Relaxed surfaces of Ag4Sn3Se8 (P4132)

Miller indices refer to the conventional cell with roughly a = 11.2 Å. A slab's termination, or an adsorbate's site, needn't be the most stable one. Unless it was free, the lattice is the bulk crystal's, which may come from another functional.

A (100) slab (16 Ag, 32 Se and 12 Sn atoms), relaxed in r2SCAN+rVV10 with the first 30 atoms held:
60
Lattice="11.1917 0 0 0 11.1917 0 0 0 23.1091" pbc="T T F"
Ag 1.28 1.399 10.037
Se 1.486 9.896 9.998
Se 4.171 1.425 10.13
Se 4.3 7.152 10.068
Sn 4.197 9.848 10.1
Se 6.907 9.95 10.053
Sn 6.939 1.455 10.156
Se 1.241 4.094 10.243
Se 6.969 4.222 10.181
Sn 9.737 4.197 10.211
Ag 4.078 4.316 10.156
Ag 1.399 6.995 10.156
Se 9.635 1.486 10.258
Se 9.69 6.907 10.313
Ag 6.995 7.114 10.274
Ag 1.399 9.674 12.835
Se 4.094 9.88 12.796
Se 1.373 1.373 12.928
Sn 4.141 1.399 12.898
Se 6.837 1.502 12.866
Se 4.039 4.109 12.851
Ag 9.674 1.28 12.953
Sn 1.343 4.141 12.953
Se 9.767 4.171 12.979
Sn 9.793 6.939 13.009
Se 9.896 9.635 13.041
Ag 6.995 9.793 12.953
Ag 6.876 4.197 13.072
Se 1.312 6.837 13.056
Se 7.082 6.892 13.111
Se 0.979 0.862 6.548
Se 9.61 9.214 6.574
Se 6.709 6.736 6.746
Se 1.587 7.227 7.126
Ag 9.693 6.835 7.346
Se 4.502 9.821 7.322
Ag 9.747 1.409 7.407
Se 7.082 1.572 7.38
Ag 7.17 9.618 7.441
Sn 6.895 4.214 7.542
Se 4.173 4.312 7.515
Se 9.643 4.327 7.498
Sn 4.215 7.197 7.485
Sn 0.747 9.701 7.49
Ag 2.833 2.094 7.741
Ag 8.429 3.502 15.368
Se 4.047 1.268 15.611
Se 9.769 1.283 15.595
Sn 1.299 1.382 15.567
Sn 6.343 7.086 15.619
Sn 9.811 9.591 15.624
Se 1.486 4.024 15.729
Ag 4.151 4.187 15.702
Ag 1.574 7.17 15.668
Se 10.098 6.966 15.787
Ag 4.097 9.953 15.763
Se 7.183 9.561 15.983
Se 1.114 10.052 16.363
Se 4.014 7.574 16.535
Se 6.575 4.734 16.562

A (110) slab (32 Ag, 64 Se and 24 Sn atoms), relaxed in r2SCAN+rVV10 with the first 44 atoms held:
120
Lattice="11.1917 0 0 0 15.8274 0 0 0 30.4395" pbc="T T F"
Se 9.88 5.897 13.124
Se 4.109 5.974 13.124
Se 9.95 1.968 13.174
Sn 1.399 5.935 13.23
Se 4.039 9.903 13.174
Sn 1.455 2.018 13.269
Se 4.222 2.015 13.309
Sn 1.343 9.853 13.269
Se 9.767 9.856 13.309
Ag 1.399 13.849 13.309
Ag 7.114 2.062 13.393
Ag 6.876 9.808 13.393
Se 9.69 13.676 13.358
Se 4.3 14.022 13.358
Ag 6.995 13.849 13.477
Se 1.502 4.007 15.114
Se 1.296 7.864 15.114
Se 1.486 0.184 15.248
Se 1.312 11.686 15.248
Sn 4.197 0.079 15.287
Se 6.907 0.184 15.326
Ag 9.793 3.957 15.287
Ag 4.197 4.125 15.287
Ag 9.793 7.746 15.287
Ag 4.197 7.914 15.287
Se 7.082 11.686 15.326
Sn 9.793 11.792 15.287
Se 6.892 4.007 15.46
Se 7.098 7.864 15.46
Ag 1.399 13.849 17.097
Ag 1.28 2.062 17.181
Ag 1.518 9.808 17.181
Se 9.896 13.676 17.216
Se 4.094 14.022 17.216
Se 4.171 2.015 17.265
Sn 6.939 2.018 17.305
Sn 6.995 5.935 17.344
Sn 7.05 9.853 17.305
Se 9.818 9.856 17.265
Ag 6.995 13.849 17.265
Se 9.635 1.968 17.4
Se 9.705 5.897 17.45
Se 4.284 5.974 17.45
Se 4.355 9.903 17.4
Se 1.898 11.894 6.484
Se 0.9 15.804 6.484
Ag 4.313 11.911 7.266
Ag 9.676 15.787 7.266
Se 7.133 0.02 7.488
Se 6.856 11.85 7.488
Ag 0.083 13.364 7.607
Ag 2.715 14.334 7.607
Ag 1 0.438 8.968
Ag 1.797 11.432 8.968
Se 9.698 2.102 9.217
Se 4.292 9.769 9.217
Sn 6.995 13.849 9.23
Se 9.892 5.804 9.343
Ag 1.399 5.935 9.347
Se 4.097 6.066 9.343
Se 4.447 2.047 9.497
Se 9.543 9.823 9.497
Sn 7.095 1.769 9.559
Sn 6.894 10.101 9.559
Se 9.676 13.782 9.582
Se 4.314 13.917 9.582
Ag 6.995 5.935 9.805
Ag 9.935 0.064 11.22
Sn 9.882 3.922 11.201
Ag 4.294 4.099 11.162
Ag 9.695 7.771 11.162
Sn 4.108 7.948 11.201
Ag 4.055 11.806 11.22
Se 1.423 3.921 11.296
Se 1.375 7.95 11.296
Se 1.591 0.043 11.404
Sn 4.283 0.074 11.371
Se 7.172 3.783 11.357
Se 6.818 8.088 11.357
Se 1.207 11.828 11.404
Sn 9.707 11.797 11.371
Se 6.941 11.949 11.4
Se 7.048 15.749 11.4
Se 1.233 3.933 19.111
Se 1.565 7.938 19.111
Ag 4.28 11.991 19.055
Ag 9.71 15.707 19.055
Sn 9.724 3.936 19.231
Sn 4.266 7.934 19.231
Se 6.84 0.215 19.315
Ag 4.145 3.988 19.267
Se 6.998 3.996 19.299
Se 6.992 7.874 19.299
Ag 9.845 7.883 19.267
Se 7.149 11.656 19.315
Sn 9.817 11.926 19.318
Sn 4.172 15.772 19.318
Se 1.366 11.923 19.406
Se 1.432 15.776 19.406
Sn 1.41 2.193 21.014
Sn 1.388 9.677 21.014
Se 4.301 13.774 20.957
Se 9.689 13.924 20.957
Se 9.856 1.818 21.144
Se 4.058 2.056 21.123
Se 9.932 9.815 21.123
Se 4.134 10.052 21.144
Ag 6.923 1.988 21.335
Se 9.798 5.832 21.259
Se 4.191 6.038 21.259
Ag 7.066 9.883 21.335
Sn 1.399 13.849 21.406
Ag 1.399 5.935 21.733
Ag 6.995 5.935 22.208
Sn 9.776 3.778 22.811
Sn 4.213 8.093 22.811
Se 1.127 3.598 23.32
Se 1.671 8.273 23.32
Se 7.347 3.546 23.445
Se 6.643 8.324 23.445

A (111) slab (32 Ag, 64 Se and 24 Sn atoms), relaxed in r2SCAN+rVV10 with the first 44 atoms held:
120
Lattice="15.8274 0 0 7.9137 13.707 0 0 0 27.4042" pbc="T T F"
Ag 7.998 2.236 12.009
Ag 5.851 5.663 12.009
Ag 9.892 5.808 12.009
Sn 3.996 2.216 12.146
Sn 11.91 2.353 12.146
Ag 13.933 5.857 12.146
Sn 7.835 9.138 12.146
Ag 15.827 9.138 12.146
Ag 19.616 9.138 12.146
Ag 13.933 12.419 12.146
Ag 15.911 2.333 12.283
Ag 9.892 12.468 12.283
Ag 21.679 12.613 12.283
Se 2.152 1.03 13.743
Se 5.971 1.121 13.747
Se 9.931 1.32 13.662
Se 13.86 1.349 13.743
Se 4.091 4.447 13.662
Se 7.914 4.569 13.717
Se 11.871 4.611 13.747
Se 9.719 7.94 13.662
Se 5.899 7.975 13.747
Se 7.73 11.329 13.743
Se 15.693 4.704 13.844
Se 19.735 11.238 13.844
Se 12.055 11.471 13.844
Se 13.838 8.047 13.962
Se 17.767 7.961 13.962
Se 15.877 11.406 13.962
Sn 5.975 3.404 15.313
Sn 9.892 3.472 15.313
Sn 7.874 6.831 15.313
Sn 4.036 0 15.377
Ag 8.082 0 15.377
Ag 11.871 0 15.377
Ag 1.978 3.427 15.377
Sn 13.81 3.495 15.377
Ag 3.873 6.708 15.377
Sn 15.788 6.876 15.441
Ag 11.787 6.999 15.377
Sn 5.896 10.212 15.377
Sn 17.806 10.235 15.441
Ag 9.892 10.28 15.377
Sn 13.888 10.303 15.441
Se 15.827 9.138 7.192
Se 13.703 5.687 7.285
Se 19.878 9.024 7.285
Se 13.901 12.703 7.285
Se 15.784 2.314 7.531
Se 17.971 5.739 7.48
Se 11.812 8.981 7.48
Se 21.759 12.512 7.531
Se 9.94 12.588 7.531
Se 17.699 12.694 7.48
Se 3.947 2.322 7.574
Se 11.842 2.257 7.574
Se 7.951 9.127 7.574
Ag 15.871 4.705 8.668
Sn 13.871 7.969 8.699
Sn 17.818 8.028 8.699
Ag 11.967 11.317 8.668
Sn 15.794 11.417 8.699
Ag 19.645 11.392 8.668
Sn 13.853 1.057 8.909
Sn 1.903 1.182 8.909
Sn 7.985 11.468 8.909
Sn 5.727 0.921 9.005
Sn 12.166 4.499 9.005
Sn 5.848 8.286 9.005
Ag 9.933 1.101 9.053
Ag 3.9 4.554 9.053
Ag 9.908 8.052 9.053
Se 15.765 6.931 10.339
Se 17.77 10.187 10.339
Se 13.947 10.296 10.339
Se 11.921 6.787 10.432
Se 19.817 6.931 10.432
Se 15.745 13.697 10.432
Se 5.97 3.236 10.485
Se 10.04 3.552 10.485
Se 7.731 6.919 10.485
Se 0 0 10.578
Se 13.923 3.449 10.626
Se 21.706 10.333 10.626
Se 11.853 13.631 10.626
Se 12.046 0.091 10.716
Se 1.969 3.23 10.716
Se 9.726 10.387 10.716
Se 7.893 2.269 16.786
Se 5.932 5.737 16.786
Se 9.916 5.701 16.786
Se 17.666 5.613 16.907
Se 11.856 9.308 16.907
Se 17.961 12.492 16.907
Se 15.827 9.138 16.989
Se 11.275 2.199 17.283
Se 4.181 2.843 17.283
Se 8.286 8.665 17.283
Ag 13.523 0.95 17.649
Ag 1.976 1.521 17.649
Ag 8.243 11.236 17.649
Ag 5.557 0.788 17.7
Ag 12.366 4.418 17.7
Se 13.95 6.343 17.668
Ag 5.818 8.501 17.7
Se 19.186 8.91 17.668
Se 14.346 12.161 17.668
Ag 7.914 4.569 18.116
Se 15.596 2.401 18.624
Se 21.778 12.306 18.624
Se 10.108 12.707 18.624
Sn 15.905 4.934 18.679
Sn 12.148 11.173 18.679
Sn 19.43 11.307 18.679
Ag 14.483 8.112 19.816
Ag 17.388 8.486 19.816
Ag 15.611 10.816 19.816
Se 16.258 6.358 20.737
Se 13.205 10.155 20.737
Se 18.02 10.901 20.737
